Relaxed surfaces of K2W4O13 (P-3)

Miller indices refer to the conventional cell with roughly a = 15.6 Å, c = 3.8 Å. A slab's termination, or an adsorbate's site, needn't be the most stable one. Unless it was free, the lattice is the bulk crystal's, which may come from another functional.

A (10-10) slab (12 K, 78 O and 24 W atoms), relaxed in r2SCAN with the first 42 atoms held:
114
Lattice="7.7947 0 0 0 15.6438 0 0 0 29.1079" pbc="T T F"
K 2.074 2.545 11.936
K 5.971 2.545 11.936
O 0.016 4.746 11.972
O 3.913 4.746 11.972
O 1.9 8.425 12.537
O 5.797 8.425 12.537
W 3.666 8.552 12.58
W 7.563 8.552 12.58
O 0.026 12.013 13.15
O 3.923 12.013 13.15
O 0.055 0.467 13.505
O 3.953 0.467 13.505
O 0.031 6.867 13.634
O 3.928 6.867 13.634
W 0.232 5.068 13.749
W 4.129 5.068 13.749
K 2.074 14.138 13.735
K 5.971 14.138 13.735
O 1.998 4.967 13.837
O 5.895 4.967 13.837
O 0.026 3.1 14.068
O 3.923 3.1 14.068
O 3.867 9.551 14.081
O 7.764 9.551 14.081
W 0.203 1.451 14.948
W 4.1 1.451 14.948
O 1.998 11.28 14.882
O 5.895 11.28 14.882
W 0.232 11.306 15.014
W 4.129 11.306 15.014
O 1.996 1.509 15.099
O 5.893 1.509 15.099
O 0.016 13.006 15.623
O 3.913 13.006 15.623
O 3.867 5.138 15.735
O 7.764 5.138 15.735
O 0 0 16.182
O 3.897 0 16.182
O 0.031 10.506 16.629
O 3.928 10.506 16.629
O 3.881 2.638 16.741
O 7.779 2.638 16.741
O 6.84 3.027 6.855
O 1.912 2.588 7.458
O 4.564 1.192 7.868
W 0.104 2.527 8.095
O 0.011 6.193 8.442
O 3.855 6.263 8.442
O 7.535 0.876 8.537
W 3.358 2.19 8.597
K 5.961 14.334 9.182
O 4.042 3.61 9.446
K 1.994 14.207 9.362
O 0.008 11.727 9.477
O 3.869 11.719 9.481
O 7.725 3.568 9.565
K 1.952 9.725 9.566
K 5.85 9.744 9.557
O 2.633 1.186 9.827
W 3.734 5.695 10.055
W 7.623 5.68 10.069
O 1.942 5.348 10.171
O 5.821 5.476 10.194
O 3.82 7.267 10.948
O 7.78 7.263 10.951
O 4.018 13.939 11.095
O 7.766 13.937 11.118
W 0.132 12.177 11.227
W 4.056 12.174 11.222
O 5.881 11.953 11.291
O 1.978 12.075 11.297
O 0.001 9.906 11.423
O 3.885 9.904 11.42
W 7.611 4.297 17.334
O 5.804 14.137 17.252
O 1.894 14.157 17.256
W 3.676 4.391 17.406
W 3.691 14.158 17.387
W 7.593 14.187 17.383
O 1.878 4.344 17.469
O 5.849 4.375 17.494
O 3.848 12.522 18.212
O 7.775 12.541 18.226
K 1.913 1.457 18.385
K 5.728 1.467 18.405
O 0.107 6.007 18.451
O 1.871 10.619 18.524
O 5.797 10.634 18.513
W 3.654 10.532 18.636
O 3.885 5.746 18.654
W 7.567 10.651 18.679
O 3.865 8.702 18.803
O 3.871 15.093 18.885
O 7.75 15.122 18.878
O 7.781 8.793 18.994
O 3.839 3.206 19.149
O 7.758 3.332 19.163
W 0.218 7.133 19.796
O 5.969 7.337 20.024
O 1.953 7.348 20.051
W 4.172 7.421 20.242
K 1.846 13.033 20.217
K 5.657 13.052 20.214
O 3.842 11.082 20.287
O 7.707 11.175 20.346
W 3.637 4.132 20.738
O 1.831 4.313 20.653
O 5.778 4.273 20.663
W 7.56 4.115 20.831
O 3.893 5.917 21.344
O 7.758 6.012 21.272
O 4.057 8.54 21.503
O 3.785 2.995 21.995
O 7.694 2.95 22.061

A (11-20) slab (12 K, 78 O and 24 W atoms), relaxed in r2SCAN with the first 61 atoms held:
114
Lattice="3.8974 0 0 0 27.0958 0 0 0 32.2643" pbc="T T F"
O 1.996 22.17 12.038
O 0 6.774 12.221
O 0 20.322 12.221
O 1.902 18.474 12.404
O 3.872 16.58 12.502
W 3.695 18.448 12.565
W 0.232 25.928 12.648
O 1.998 25.796 12.674
O 0.026 11.434 13.032
O 3.881 4.21 13.056
O 1.9 2.345 13.277
O 0.031 0.447 13.448
W 3.666 2.433 13.378
O 3.881 14.107 13.494
K 2.074 9.302 13.587
O 1.996 6.008 13.913
W 0.203 6.134 14.016
O 3.881 22.327 14.024
O 3.842 18.578 14.306
O 3.867 24.995 14.403
O 1.996 12.465 14.623
K 1.824 15.995 14.626
W 0.203 12.314 14.681
O 0.055 7.708 14.774
K 1.824 20.403 15.093
O 3.867 2.548 15.178
W 3.666 23.494 15.402
O 1.9 23.451 15.529
O 0.026 5.146 15.602
O 0.055 10.871 15.665
O 0 13.548 16.132
O 3.842 16.225 16.6
O 1.998 3.645 16.735
O 3.872 21.95 16.662
W 0.232 3.602 16.863
O 0.031 24.548 17.087
K 2.074 6.693 17.171
O 3.842 19.388 17.491
K 2.074 11.101 17.638
O 1.902 14.631 17.641
W 3.695 14.782 17.583
O 0.031 2.101 17.861
O 0.055 8.517 17.958
O 0.016 4.769 18.24
W 3.695 20.961 18.248
O 1.902 21.087 18.351
K 1.824 17.794 18.677
O 0.016 12.989 18.77
O 3.867 26.649 18.816
W 0.232 24.662 18.886
O 1.998 24.751 18.987
O 3.872 15.662 19.232
O 0.016 22.886 19.208
W 3.666 1.168 19.616
O 1.9 1.3 19.59
W 0.203 8.648 19.7
O 0.026 10.516 19.763
O 1.996 8.622 19.86
O 0 6.774 20.043
O 0 20.322 20.043
O 1.902 4.926 20.226
O 0.053 17.576 7.66
O 0.024 0.123 8.459
O 3.863 2.921 8.77
K 1.9 4.667 8.803
O 3.875 6.639 9.141
O 0.126 11.267 9.104
W 0.251 17.123 9.307
O 2.04 17.111 9.437
K 1.961 25.598 9.377
K 2.038 20.153 9.592
W 3.791 1.417 9.672
O 1.935 1.283 9.882
O 3.894 15.407 9.978
O 0.079 22.033 10.082
O 0.03 18.549 10.447
W 3.638 7.567 10.607
O 1.865 7.578 10.669
W 0.23 11.286 10.798
O 3.877 9.334 10.967
O 3.853 13.112 11.012
O 0.015 26.534 10.986
O 2.005 11.166 11.066
O 3.895 2.094 11.496
W 3.637 14.753 11.805
O 1.879 14.863 11.814
W 0.201 22.211 11.82
O 0.022 24.035 11.955
O 3.849 3.006 20.279
W 3.708 4.937 20.307
W 0.258 12.359 20.445
O 2.018 12.222 20.458
O 0.026 24.639 21.007
O 0.042 13.973 21.249
O 1.878 15.938 21.184
W 3.652 15.812 21.444
O 0.001 17.765 21.374
K 2.091 22.588 21.449
O 3.869 0.757 21.505
O 2.027 19.532 21.585
W 0.25 19.546 21.666
O 3.87 8.51 21.797
O 1.994 26.166 22.005
O 3.875 4.93 22.086
K 1.833 2.748 22.193
W 0.174 26.06 22.151
O 0.003 11.676 22.307
K 1.878 6.999 22.636
O 1.862 9.925 22.786
W 3.653 9.968 22.933
O 0.005 20.671 22.973
O 3.756 15.781 23.14
O 0.031 25.678 23.807
O 3.844 9.547 24.59
